Relaxed surfaces of PdSn2O6 (P42/mnm)

Miller indices refer to the conventional cell with roughly a = 4.7 Å, c = 9.5 Å. A slab's termination, or an adsorbate's site, needn't be the most stable one. Unless it was free, the lattice is the bulk crystal's, which may come from another functional.

A (110) slab (48 O, 8 Pd and 16 Sn atoms), relaxed in r2SCAN:
72
Lattice="6.6228 0 0 0 9.5327 0 0 0 26.8424" pbc="T T F"
O 0 0 7.122
O 0 3.264 7.134
O 0 6.269 7.134
Sn 0 1.59 8.301
O 2.087 1.589 8.328
O 4.536 1.589 8.328
O 2.037 4.766 8.293
O 4.586 4.766 8.293
Sn 0 7.943 8.301
O 2.087 7.944 8.328
O 4.536 7.944 8.328
Pd 0 4.766 8.364
Pd 3.311 0 8.466
Sn 3.311 3.18 8.573
Sn 3.311 6.352 8.573
O 0 0 9.727
O 0 3.166 9.662
O 0 6.367 9.662
O 3.311 0 10.448
O 3.311 3.211 10.564
O 3.311 6.322 10.564
Pd 0 0 11.704
O 1.265 1.555 11.746
O 5.358 1.555 11.746
Sn 0 3.177 11.687
Sn 0 6.356 11.687
O 1.265 7.978 11.746
O 5.358 7.978 11.746
Sn 3.311 1.582 11.829
O 1.316 4.766 11.754
Pd 3.311 4.766 11.826
O 5.307 4.766 11.754
Sn 3.311 7.951 11.829
O 3.311 0 13.089
O 3.311 3.21 13.073
O 3.311 6.323 13.073
O 0 0 13.753
O 0 3.21 13.769
O 0 6.323 13.769
Sn 0 1.582 15.013
Pd 0 4.766 15.016
Sn 0 7.951 15.013
Pd 3.311 0 15.138
O 2.047 1.555 15.096
O 4.576 1.555 15.096
O 1.995 4.766 15.089
O 4.627 4.766 15.089
O 2.047 7.978 15.096
O 4.576 7.978 15.096
Sn 3.311 3.177 15.156
Sn 3.311 6.356 15.156
O 0 3.211 16.278
O 0 6.322 16.278
O 0 0 16.394
O 3.311 0 17.115
O 3.311 3.166 17.18
O 3.311 6.367 17.18
Sn 0 3.18 18.27
Sn 0 6.352 18.27
Pd 0 0 18.377
O 1.224 1.589 18.515
Sn 3.311 1.59 18.542
O 5.399 1.589 18.515
O 1.274 4.766 18.55
Pd 3.311 4.766 18.478
O 5.348 4.766 18.55
O 1.224 7.944 18.515
Sn 3.311 7.943 18.542
O 5.399 7.944 18.515
O 3.311 0 19.72
O 3.311 3.264 19.709
O 3.311 6.269 19.709

A (100) slab (36 O, 6 Pd and 12 Sn atoms), relaxed in r2SCAN:
54
Lattice="4.683 0 0 0 9.5327 0 0 0 27.846" pbc="T T F"
O 0.62 4.766 6.975
O 0.836 1.517 7.151
O 0.836 8.016 7.151
Pd 0.046 0 8.086
Sn 0.091 3.175 8.059
Sn 0.091 6.358 8.059
O 3.71 1.612 8.865
O 3.646 4.766 8.897
O 3.71 7.921 8.865
O 1.356 0 9.528
O 1.435 3.223 9.565
O 1.435 6.309 9.565
Sn 2.383 1.603 10.401
Pd 2.37 4.766 10.412
Sn 2.383 7.93 10.401
O 3.33 0 11.268
O 3.287 3.217 11.28
O 3.287 6.316 11.28
O 0.944 1.563 11.874
O 0.985 4.766 11.882
O 0.944 7.97 11.874
Pd 0.032 0 12.734
Sn 0.032 3.188 12.759
Sn 0.032 6.345 12.759
O 3.802 1.56 13.602
O 3.802 7.973 13.602
O 3.759 4.766 13.683
O 1.417 0 14.163
O 1.46 3.207 14.244
O 1.46 6.326 14.244
Sn 2.374 1.578 15.087
Pd 2.374 4.766 15.112
Sn 2.374 7.954 15.087
O 3.326 0 15.964
O 3.286 3.203 15.972
O 3.286 6.329 15.972
O 0.946 1.55 16.566
O 0.988 4.766 16.578
O 0.946 7.983 16.566
Pd 0.029 0 17.434
Sn 0.041 3.164 17.445
Sn 0.041 6.369 17.445
O 3.777 1.543 18.281
O 3.698 4.766 18.318
O 3.777 7.99 18.281
O 1.304 0 18.949
O 1.368 3.154 18.981
O 1.368 6.379 18.981
Sn 2.433 1.592 19.787
Pd 2.387 4.766 19.76
Sn 2.433 7.941 19.787
O 3.177 3.25 20.695
O 3.177 6.283 20.695
O 2.961 0 20.871

A (210) slab (60 O, 10 Pd and 20 Sn atoms), relaxed in r2SCAN with the first 36 atoms held:
90
Lattice="9.5327 0 0 0 10.4716 0 0 0 25.3667" pbc="T T F"
O 4.766 7.131 11.113
O 1.56 7.187 11.131
O 7.973 7.187 11.131
O 0 1.463 11.329
O 3.207 1.444 11.385
O 6.326 1.444 11.385
Pd 0 8.377 11.528
Sn 3.185 8.377 11.528
Sn 6.348 8.377 11.528
O 0 4.82 11.728
O 3.207 4.839 11.672
O 6.326 4.839 11.672
O 1.56 9.568 11.925
O 4.766 9.624 11.944
O 7.973 9.568 11.925
Sn 1.582 1.047 12.575
Pd 4.766 1.047 12.575
Sn 7.951 1.047 12.575
O 4.766 2.942 13.207
O 1.56 2.998 13.226
O 7.973 2.998 13.226
O 0 7.746 13.423
O 3.207 7.727 13.479
O 6.326 7.727 13.479
Pd 0 4.189 13.622
Sn 3.185 4.189 13.622
Sn 6.348 4.189 13.622
O 0 0.632 13.822
O 3.207 0.65 13.766
O 6.326 0.65 13.766
O 1.56 5.379 14.019
O 4.766 5.435 14.038
O 7.973 5.379 14.019
Sn 1.582 7.33 14.67
Pd 4.766 7.33 14.67
Sn 7.951 7.33 14.67
O 0 9.396 7.139
O 3.256 9.527 7.167
O 6.276 9.527 7.167
Sn 1.596 9.459 8.329
Sn 7.937 9.459 8.329
Pd 4.766 9.445 8.386
O 1.602 0.995 8.75
O 7.931 0.995 8.75
O 4.766 0.927 8.788
O 0 5.632 9.234
Pd 0 2.126 9.318
O 3.263 5.66 9.277
O 6.27 5.66 9.277
Sn 3.163 2.07 9.491
Sn 6.37 2.07 9.491
O 4.766 3.328 9.618
O 0 8.998 9.646
O 3.157 9.13 9.626
O 6.376 9.13 9.626
O 1.591 3.298 9.68
O 7.942 3.298 9.68
Sn 1.579 5.268 10.401
Pd 4.766 5.262 10.442
Sn 7.954 5.268 10.401
O 1.596 9.241 15.422
O 7.937 9.241 15.422
O 0 3.538 15.52
O 4.766 9.198 15.467
O 3.175 3.485 15.557
O 6.358 3.485 15.557
Sn 3.173 0.031 15.665
Sn 6.36 0.031 15.665
Pd 0 10.441 15.779
O 0 6.888 15.932
O 3.215 6.952 15.862
O 6.318 6.952 15.862
O 1.584 1.093 16.291
O 4.766 1.117 16.301
O 7.949 1.093 16.291
Pd 4.766 3.132 16.804
Sn 1.583 3.129 16.877
Sn 7.95 3.129 16.877
O 4.766 4.995 17.454
O 1.608 5.083 17.535
O 7.925 5.083 17.535
Pd 0 6.333 17.8
Sn 3.175 6.346 17.796
Sn 6.358 6.346 17.796
O 0 2.728 18.012
O 3.282 2.724 17.973
O 6.251 2.724 17.973
O 1.526 7.453 18.285
O 8.007 7.453 18.285
O 4.766 7.296 18.541

A (111) slab (48 O, 8 Pd and 16 Sn atoms), relaxed in r2SCAN with the first 27 atoms held:
72
Lattice="6.6228 0 0 3.3114 10.0915 0 0 0 27.0589" pbc="T T F"
O 3.311 4.214 11.292
Sn 6.623 0.835 11.446
O 6.623 7.487 11.643
O 1.314 2.329 11.965
Pd 3.311 2.329 11.965
O 5.309 2.329 11.965
O 3.311 7.263 12.288
Sn 6.623 3.823 12.484
O 3.311 0.444 12.639
Sn 3.311 5.338 13.01
O 5.368 5.358 13.018
O 7.878 5.358 13.018
O 6.623 0.181 13.396
Pd 6.623 6.832 13.529
O 3.311 3.391 13.663
Sn 3.311 8.326 14.048
O 5.368 8.305 14.041
O 7.878 8.305 14.041
O 6.623 3.128 14.42
Sn 6.623 9.84 14.575
O 3.311 6.4 14.771
O 1.997 1.243 15.093
O 4.626 1.243 15.093
Pd 6.623 1.243 15.093
O 6.623 6.176 15.416
Sn 3.311 2.737 15.612
O 3.311 9.449 15.767
O 6.137 2.517 7.111
O 1.664 0.941 7.158
O 4.241 0.419 7.655
Sn 6.297 0.644 7.839
Pd 5.734 9.419 7.99
O 6.431 5.324 8.117
Sn 3.085 1.959 8.336
O 3.765 8.881 8.37
O 1.888 3.585 8.62
O 4.436 3.494 8.738
Pd 6.461 3.509 8.777
O 6.725 8.282 9.219
Sn 3.234 4.943 9.445
O 6.602 1.604 9.551
O 8.693 6.541 9.688
Sn 6.609 6.389 9.843
O 4.544 6.472 9.788
O 3.252 1.27 10.243
Pd 3.365 7.984 10.323
O 6.678 4.496 10.55
O 8.701 9.445 10.816
O 4.598 9.399 10.964
Sn 6.657 9.379 10.959
O 2.064 4.249 16.15
O 4.559 4.248 16.152
Sn 6.623 4.285 16.157
O 6.623 9.109 16.531
Pd 3.312 5.685 16.741
O 6.624 2.308 16.807
O 4.547 7.179 17.292
Sn 6.623 7.161 17.32
O 8.699 7.179 17.291
O 3.312 1.933 17.457
Sn 3.312 8.742 17.632
O 6.624 5.254 17.887
Pd 3.312 0.049 18.264
O 1.27 0.058 18.367
O 5.353 0.058 18.367
O 3.311 4.998 18.571
Sn 6.623 1.721 18.739
O 6.623 8.355 18.981
Sn 3.312 3.056 19.096
O 1.407 2.777 19.645
O 5.216 2.777 19.645
O 3.312 1.06 19.872
